Relaxed structures: amorphous As38In5Se57

A learned potential made each cell by melting and quenching, and DFT then relaxed it at 0 K.

A cell of the glass, with its volume free (As37In5Se56), relaxed in r2SCAN+rVV10:
98
Lattice="14.1556 0 0 0 14.1556 0 0 0 14.1556" pbc="T T T"
Se 5.06 0.741 0.179
As 8.843 0.919 0.352
As 1.556 4.606 0.385
As 5.01 11.324 0.418
Se 3.421 7.744 0.634
Se 14.018 7.507 0.695
Se 10.213 9.073 0.79
Se 11.212 0.538 0.889
Se 2.787 12.048 1.026
Se 13.146 11.179 1.143
As 10.609 11.434 1.075
As 5.774 7.873 1.228
As 3.096 0.288 1.425
As 6.299 13.214 1.383
Se 13.654 3.865 1.506
Se 9.861 3.883 1.82
Se 3.248 4.336 2.04
As 7.603 4.711 2.125
As 12.725 6 2.052
As 13.182 9.129 2.328
Se 5.684 10.038 2.326
As 3.077 6.645 2.776
Se 6.502 2.706 3
Se 1.169 9.571 3.337
As 0.382 13.842 3.315
Se 5.442 6.774 3.371
Se 9.747 11.556 3.396
Se 4.052 0.23 3.664
As 8.736 9.375 3.68
As 10.59 4.155 4.216
Se 13.964 6.038 4.238
As 2.42 12.755 4.377
Se 10.539 1.774 4.481
Se 12.918 12.588 4.519
Se 0.616 1.576 4.824
As 6.084 12.053 4.894
As 0.825 8.023 5.123
Se 8.487 5.002 5.152
Se 10.32 8.308 5.177
As 7.324 2.892 5.266
Se 7.719 13.693 5.469
Se 7.202 9.872 5.589
As 13.099 9.333 6.095
As 1.751 0.053 6.284
As 5.423 4.069 6.41
Se 1.711 4.739 6.467
As 11.525 1.656 6.711
Se 4.067 2.079 6.711
As 13.873 12.789 6.775
Se 0.937 10.756 6.965
Se 4.902 12.352 6.982
Se 11.421 4.025 7.06
In 9.445 9.967 7.078
Se 10.829 12.168 7.086
In 13.614 5.452 7.532
As 6.628 13.994 7.618
Se 5.311 7.267 7.759
Se 12.538 7.847 7.843
Se 9.523 1.328 8.144
As 2.635 3.396 8.217
Se 0.582 2.075 8.4
As 7.356 6.17 8.382
Se 6.545 3.888 8.537
Se 1.751 7.478 8.974
Se 7.733 12.403 9.092
As 10.013 13.259 9.094
Se 9.558 8.775 9.359
As 1.238 9.621 9.748
Se 13.54 13.154 9.771
As 3.075 13.963 9.78
In 4.129 6.919 10.085
As 3.6 10.569 10.078
As 12 3.097 10.171
Se 9.895 4.581 10.199
As 7.315 9.035 10.228
Se 13.421 5.071 10.286
As 0.863 0.745 10.453
Se 4.246 1.674 10.729
Se 7.151 6.656 10.766
As 11.295 6.413 10.993
As 2.532 3.358 11.284
Se 3.039 12.329 11.582
Se 4.398 9.051 11.679
Se 4.115 4.997 11.881
Se 0.193 9.261 11.862
Se 10.76 11.619 12.115
In 13.424 11.665 12.077
Se 9.039 1.593 12.237
Se 12.707 2.773 12.426
As 10.201 9.323 12.485
Se 7.817 9.645 12.511
As 12.003 0.458 12.78
In 9.131 4.132 12.847
Se 11.004 5.913 13.285
Se 2.015 2.493 13.519
Se 0.004 13.74 13.482
Se 8.007 12.877 13.876
Se 6.836 4.529 13.993

A cell of the glass, with its volume free (As39In5Se58), relaxed in r2SCAN+rVV10:
102
Lattice="14.2557 0 0 0 14.2557 0 0 0 14.2557" pbc="T T T"
Se 4.541 1.693 0.029
Se 8.756 2.176 0.13
Se 4.772 6.449 0.216
As 1.144 7.292 0.244
Se 8.005 6.181 0.316
As 5.955 13.958 0.333
Se 11.52 7.534 0.463
Se 8.499 12.013 0.505
As 10.293 5.472 0.574
As 12.61 2.201 0.662
As 8.09 8.639 0.81
In 0.775 10.936 0.983
As 2.767 5.597 1.233
Se 2.934 9.411 1.156
Se 12.112 0.028 1.513
As 2.456 13.906 1.786
Se 4.566 12.723 1.945
As 0.463 2.641 1.951
As 8.622 2.185 2.526
Se 13.914 4.893 2.459
Se 6.804 8.488 2.841
Se 6.377 3.068 2.868
Se 14.085 8.708 2.916
Se 1.038 12.436 3.075
Se 8.048 14.251 3.249
As 9.927 4.996 3.395
Se 3.171 6.673 3.379
As 2.288 8.916 3.386
Se 11.682 11.289 3.589
As 5.793 0.978 3.856
Se 3.426 2.728 3.909
Se 11.162 3.061 3.894
Se 11.622 6.46 3.956
As 8.9 8.812 4.002
Se 14.079 1.779 4.111
As 2.108 0.873 4.682
As 13.093 4.396 4.666
As 13.468 10.167 4.776
Se 8.244 10.933 4.841
Se 4.78 12.61 5.464
As 10.457 11.445 5.689
Se 8.655 7.229 5.908
Se 11.947 8.772 6.129
Se 4.876 9.091 6.149
Se 10.231 13.846 6.077
Se 6.374 1.555 6.255
Se 1.737 4.752 6.417
Se 5.565 5.349 6.387
In 3.978 3.115 6.516
As 3.316 10.877 6.48
In 3.411 6.964 6.725
Se 1.2 8.531 6.766
Se 2.266 0.994 7.014
As 12.915 1.191 7.234
Se 13.408 12.053 7.36
As 5.391 13.921 7.41
Se 11.075 2.745 7.522
Se 7.818 8.385 7.757
As 7.417 12.51 7.777
As 11.587 13.527 8.094
As 12.753 9.868 8.189
As 1.28 4.602 8.784
In 6.32 4.977 8.863
Se 13.553 5.979 8.934
As 9.934 8.078 8.941
As 3.773 11.699 8.903
As 0.799 7.934 9.028
Se 6.057 10.991 9.107
Se 4.319 3.257 9.214
Se 8.911 4.888 9.243
Se 10.653 10.411 9.216
Se 13.848 1.87 9.351
Se 2.821 6.483 9.367
As 8.437 1.459 9.54
As 11.83 3.139 9.786
Se 8.478 13.355 9.777
Se 3.361 9.577 9.973
As 4.97 1.234 10.422
Se 0.28 12.96 10.863
Se 5.906 6.417 11.094
Se 9.247 8.068 11.246
As 10.216 1.85 11.268
Se 6.96 2.043 11.423
As 0.146 10.567 11.38
As 8.437 5.786 11.47
Se 10.986 13.912 11.754
As 2.48 10.085 12.172
As 3.253 1.666 12.265
Se 1.985 7.703 12.305
Se 3.043 4.084 12.383
Se 10.996 4.822 12.521
Se 5.515 12.779 12.529
As 12.477 6.741 12.601
As 7.535 11.363 12.659
Se 13.995 1.799 12.882
As 5.32 4.722 12.874
As 13.795 13.677 13.048
Se 0.018 5.337 13.376
Se 13.201 10.382 13.455
Se 6.348 9.427 13.612
Se 1.917 13.063 13.799
In 10.01 14.103 14.193

A cell of the glass, with its volume free (As37In5Se56), relaxed in r2SCAN+rVV10:
98
Lattice="14.0639 0 0 0 14.0639 0 0 0 14.0639" pbc="T T T"
As 8.808 2.408 0.029
As 9.097 7.502 0.041
In 1.978 5.278 0.066
Se 9.708 0.131 0.272
As 5.415 8.473 0.352
Se 5.668 6.061 0.5
Se 10.594 10.961 0.488
Se 13.525 5.402 0.76
Se 1.014 2.178 0.891
Se 6.608 12.605 0.857
Se 7.692 9.157 1.018
Se 5.64 2.2 1.222
As 4.809 14.056 1.529
As 11.859 2.452 1.642
As 12.717 11.159 1.68
Se 9.817 6.137 1.91
As 1.431 0.358 2.437
As 13.884 3.714 2.401
Se 3.123 5.572 2.361
Se 4.148 8.695 2.39
As 4.015 11.111 2.532
As 0.388 8.025 2.945
Se 12.325 9.192 2.965
In 4.128 3.284 3.079
Se 1.662 11.202 3.174
As 9.697 13.944 3.32
Se 10.267 2.261 3.407
As 7.963 5.625 3.419
Se 11.855 12.629 3.601
Se 13.505 0.433 3.828
Se 9.4 10.938 3.818
Se 2.653 1.383 4.18
Se 7.384 7.862 4.186
Se 13.28 6.384 4.304
As 6.565 12.928 4.372
As 1.556 9.383 4.749
Se 10.005 5.317 4.761
Se 4.938 11.244 4.8
Se 5.592 4.044 5.2
Se 5.994 0.884 5.526
As 8.444 11.932 5.718
Se 9.654 14.027 5.719
Se 1.831 4.283 5.806
Se 4.019 7.243 5.822
Se 13.719 10.283 5.869
As 0.683 6.375 6.234
As 6.385 7.15 6.257
Se 9.602 3.954 6.61
As 3.955 4.971 6.745
Se 10.073 7.695 7.071
Se 1.307 13.965 7.154
Se 6.171 9.343 7.32
As 13.106 13.136 7.37
Se 12.985 5.504 7.639
As 5.723 0.626 7.89
As 8.837 5.76 8.074
As 0.416 9.619 8.067
Se 2.651 10.455 8.174
Se 3.867 2.16 8.3
As 8.252 9.661 8.409
Se 12.463 1.027 8.644
Se 7.226 2.327 8.717
Se 11.163 10.658 8.689
As 0.787 1.513 8.845
As 11.566 8.257 8.865
Se 9.138 13.353 8.873
Se 1.996 6.641 9.067
As 13.393 11.503 9.294
As 7.394 11.868 9.514
As 0.253 5.13 9.661
Se 5.749 5.389 9.841
Se 10.205 5.238 9.982
As 3.262 13.212 9.979
As 5.387 3.05 10.142
Se 7.9 8.137 10.23
As 2.725 10.842 10.618
Se 1.223 0.049 10.801
As 10.157 7.511 10.844
Se 4.938 9.952 10.789
In 3.515 5.892 11.086
Se 13.215 6.483 11.449
As 0.649 8.37 11.389
In 9.475 13.843 11.479
Se 4.821 14.047 11.722
Se 8.24 2.07 11.8
Se 8.169 11.471 11.751
Se 12.018 12.898 11.754
Se 2.6 3.751 12.157
Se 12.109 2.108 12.386
As 11.567 10.558 12.372
In 5.524 11.584 12.759
Se 2.517 7.716 12.869
Se 7.475 6.106 12.989
Se 13.706 9.733 13.207
Se 2.889 11.65 13.612
As 3.245 13.996 13.617
As 10.917 3.705 13.777
As 12.125 0.354 14.031

A cell of the glass, with its volume free (As39In5Se58), relaxed in r2SCAN+rVV10:
102
Lattice="14.2582 0 0 0 14.2582 0 0 0 14.2582" pbc="T T T"
As 12.943 8.727 0.154
Se 11.134 10.337 0.197
As 12.76 12.095 0.22
Se 9.833 13.739 0.259
Se 7.418 11.401 0.466
As 10.318 5.888 0.607
Se 12.289 2.32 0.662
Se 1.316 3.938 0.814
As 0.336 1.727 0.877
Se 6.08 2.098 0.88
As 3.948 6.971 1.209
As 7.96 5.738 1.499
Se 4.758 4.967 2.221
Se 1.65 7.106 2.183
As 8.68 3.392 2.268
Se 11.099 7.467 2.274
Se 2.583 11.585 2.334
Se 5.082 8.682 2.43
As 13.444 12.367 2.632
Se 11.519 13.696 3.044
Se 10.815 4.117 3.303
Se 4.092 0.157 3.44
In 1.502 9.493 3.398
As 0.505 1.041 3.532
Se 13.046 10.061 3.475
As 1.865 5.103 3.783
As 9.83 6.285 3.914
Se 8.267 8.901 3.965
Se 7.403 3.59 4.341
As 6.286 7.618 4.256
Se 5.69 11.238 4.27
Se 12.549 1.122 4.384
As 3.433 12.34 4.45
Se 7.581 0.051 4.558
Se 14.112 6.014 4.648
Se 3.882 5.599 5.132
As 5.414 1.034 5.289
As 8.908 1.983 5.328
Se 1.151 2.647 5.269
As 5.021 9.301 5.682
Se 9.688 11.41 5.686
Se 11.107 6.973 5.88
Se 1.872 9.373 5.928
As 13.489 4.053 5.951
In 13.733 10.233 6.087
In 7.105 12.275 6.429
In 8.882 8.912 6.558
Se 13.596 12.81 6.64
As 9.861 5.191 6.977
Se 7.681 6.235 7.131
Se 4.917 13.755 7.051
Se 3.583 6.681 7.193
Se 11.043 0.321 7.527
Se 7.96 2.345 7.527
Se 6.459 9.819 7.538
Se 0.343 5.099 7.788
As 10.572 12.204 7.788
Se 4.274 3.083 7.908
Se 12.62 9.075 8.182
As 4.744 5.221 8.833
Se 2.216 11.924 8.809
Se 8.398 12.807 8.837
As 14.161 12.387 8.866
As 9.204 0.88 8.997
Se 9.62 8.557 9.095
As 10.872 5.647 9.24
Se 11.636 3.3 9.313
As 5.576 1.708 9.488
As 7.698 7.149 9.475
Se 0.9 1.99 9.657
As 13.877 4.028 9.824
Se 3.002 8.748 9.854
As 13.313 10.331 10.043
Se 3.739 0.284 10.262
Se 2.88 5.233 10.374
Se 8.829 5.242 10.402
As 12.88 13.97 10.464
Se 11.571 11.974 10.846
As 2.14 10.75 10.926
Se 5.955 3.271 11.258
Se 7.286 10.069 11.451
As 3.539 7.209 11.639
Se 6.978 13.697 11.795
As 4.259 11.706 11.964
As 0.948 1.602 12.083
Se 0.363 13.524 12.069
As 12.254 7.564 12.265
As 3.463 1.138 12.456
As 8.569 12.122 12.726
As 0.77 4.822 12.791
In 7.423 1.711 12.888
Se 9.752 2.846 12.911
Se 1.418 7.162 12.872
Se 12.678 5.304 13.12
Se 9.967 7.528 13.084
As 11.183 0.947 13.191
Se 4.136 9.868 13.508
Se 7.013 5.364 13.589
As 6.618 9.411 13.583
Se 3.274 13.253 13.572
Se 0.296 10.48 13.963
As 5.048 4.028 14.211

A cell of the glass, with its volume free (As37In5Se56), relaxed in r2SCAN+rVV10:
98
Lattice="14.047 0 0 0 14.047 0 0 0 14.047" pbc="T T T"
As 0.618 2.789 0.315
Se 10.502 2.756 0.343
As 13 5.924 0.338
Se 3.766 12.732 0.436
Se 5.911 8.542 0.509
Se 1.195 5.055 0.888
Se 2.777 1.953 1.038
In 11.47 0.137 1.175
Se 7.64 11.969 1.228
As 8.001 9.545 1.345
Se 0.677 10.777 1.349
As 8.185 2.798 1.372
As 1.997 13.801 1.691
As 3.764 8.403 1.75
Se 9.143 6.773 2.138
Se 11.444 11.536 2.094
Se 12.899 7.113 2.451
Se 9.42 0.49 2.903
Se 13.282 0.77 3.143
As 9.21 12.155 3.051
Se 11.564 3.927 3.245
Se 3.391 10.181 3.23
Se 5.812 1.134 3.299
As 7.165 6.846 3.526
Se 4.028 6.728 3.559
As 4.238 2.937 3.733
As 13.53 5.162 3.861
As 3.058 13.508 4.039
Se 7.174 9.208 4.166
As 10.359 6.837 4.273
In 12.966 12.279 4.259
As 11.802 1.958 4.68
As 1.802 6.971 4.667
As 10.311 9.335 4.866
Se 2.604 1.649 4.995
Se 12.807 9.546 5.017
In 4.772 9.015 5.243
Se 1.38 12.279 5.244
Se 8.36 6.073 5.448
Se 5.436 4.079 5.553
As 5.923 0.665 5.692
Se 7.807 13.217 5.718
As 7.372 2.67 5.767
Se 13.718 2.66 6.011
Se 12.866 6.256 5.987
Se 2.416 5.189 6.117
Se 11.366 13.004 6.281
Se 2.101 8.65 6.453
Se 10.428 4.054 6.956
Se 4.864 11.2 6.951
Se 9.867 8.986 7.191
Se 5.323 7.283 7.306
As 12.771 4.333 7.479
As 7.196 11.671 7.461
In 12.356 9.534 7.663
As 13.215 13.51 7.693
As 2.967 6.851 7.892
Se 7.206 3.181 8.132
As 9.657 0.544 8.447
As 3.86 1.831 8.563
Se 13.68 11.464 8.825
Se 2.392 13.94 8.832
As 9.465 2.997 8.89
As 6.237 13.485 8.933
In 5.17 9.443 8.965
Se 2.478 3.772 9.074
Se 13.627 7.783 9.203
Se 11.801 0.55 9.631
Se 2.808 9.115 9.909
Se 7.496 9.167 10.081
Se 10.274 10.959 10.244
Se 8.141 0.077 10.283
Se 8.447 5.709 10.425
Se 5.249 12.101 10.638
Se 4.677 1.554 10.844
Se 5.127 6.233 10.838
Se 12.04 5.193 10.943
As 12.05 7.58 10.98
As 3.285 13.615 11.048
As 11.751 12.526 11.289
As 2.78 3.978 11.473
Se 1.617 6.096 11.462
As 7.139 7.341 11.654
As 3.419 7.652 11.778
Se 0.806 2.686 11.936
Se 1.154 11.137 11.988
As 8.622 11.188 12.036
As 9.887 2.757 12.076
As 7.354 2.98 12.247
As 10.004 5.218 12.225
Se 10.052 13.186 12.857
Se 13.318 7.968 13.128
Se 9.402 9.33 13.32
As 13.373 11.565 13.507
Se 13.508 13.977 13.516
Se 7.154 1.235 13.916
As 2.593 10.687 13.922
Se 7.344 4.626 14.009

A cell of the glass, with its volume free (As39In5Se58), relaxed in r2SCAN+rVV10:
102
Lattice="14.1968 0 0 0 14.1968 0 0 0 14.1968" pbc="T T T"
Se 7.527 4.308 0.02
Se 10.793 1.186 0.117
As 12.795 2.567 0.138
As 0.218 9.02 0.251
As 11.749 11.749 0.295
In 7.79 12.842 0.552
As 3.173 3.944 0.757
As 5.749 6.97 0.889
As 9.587 5.015 0.996
Se 0.011 0.916 1.25
Se 9.074 7.365 1.201
Se 0.863 4.4 1.262
Se 1.982 11.829 1.436
Se 3.568 6.193 1.564
Se 5.253 9.288 1.619
As 3.288 13.875 1.615
Se 8.636 10.714 1.979
Se 5.424 12.731 2.111
Se 8.502 0.543 2.37
Se 12.86 7.154 2.428
As 10.814 8.354 2.684
Se 5.575 2.248 2.791
As 0.418 2.607 2.923
Se 12.32 3.221 3.313
Se 7.124 5.265 3.428
Se 2.549 8.643 3.507
As 6.536 0.205 3.638
As 2.422 11.061 3.692
As 11.499 13.578 3.869
Se 2.864 0.081 3.961
As 3.505 2.412 3.998
As 8.589 11.721 4.128
In 13.057 5.476 4.418
As 7.762 7.402 4.407
Se 0.171 10.871 4.574
Se 1.495 5.325 4.747
Se 10.148 7.245 4.753
Se 10.927 11.339 4.79
Se 13.531 14.14 5.065
As 0.811 8.612 5.215
Se 10.217 0.705 5.423
As 5.748 4.956 5.413
Se 5.403 10.754 5.501
As 7.696 10.12 5.845
As 12.285 1.669 6.258
As 4.211 1.944 6.424
Se 6.424 2.83 6.4
As 1.103 3.92 6.623
Se 7.127 6.564 6.595
As 2.555 9.447 6.838
Se 12.173 5.594 6.894
As 5.668 12.68 6.987
Se 1.839 13.756 7.088
Se 3.463 7.263 7.229
Se 7.931 12.056 7.355
Se 9.465 2.607 7.599
Se 3.243 3.798 7.663
As 11.708 10.568 7.696
As 0.088 5.8 7.976
Se 9.893 9.076 7.973
As 13.573 8.512 8.282
As 14.063 13.135 8.35
Se 12.822 1.011 8.566
Se 1.247 9.885 8.835
As 9.437 0.655 8.94
Se 4.414 11.954 9.108
Se 6.993 0.359 9.158
Se 6.28 9.233 9.241
As 3.093 14.094 9.151
As 4.398 7.708 9.442
As 8.365 3.798 9.609
Se 9.946 5.57 9.602
Se 5.687 5.712 9.653
Se 11.312 11.616 9.786
As 9.188 10.348 9.975
Se 14.112 4.753 10.08
Se 1.174 13.367 10.408
Se 12.828 8.068 10.461
In 11.714 3.871 10.86
Se 9.554 2.11 10.963
In 7.326 7.546 11.042
In 6.093 12.993 11.185
As 0.919 7.806 11.348
Se 2.431 2.624 11.576
Se 9.625 8.76 11.636
As 4.793 2.91 11.655
Se 13.385 2.079 12.046
As 8.328 5.135 11.99
As 11.522 0.071 12.315
Se 3.832 13.613 12.409
Se 1.309 9.914 12.451
As 3.224 4.646 12.552
Se 5.095 7.706 12.749
Se 6.848 10.939 12.789
Se 10.572 5.442 12.882
Se 7.229 0.614 12.983
Se 9.932 12.265 12.967
Se 13.345 12.83 12.99
Se 0.089 6.836 13.406
As 4.959 1.232 13.524
As 4.724 10.016 13.556
Se 12.064 9.436 13.884
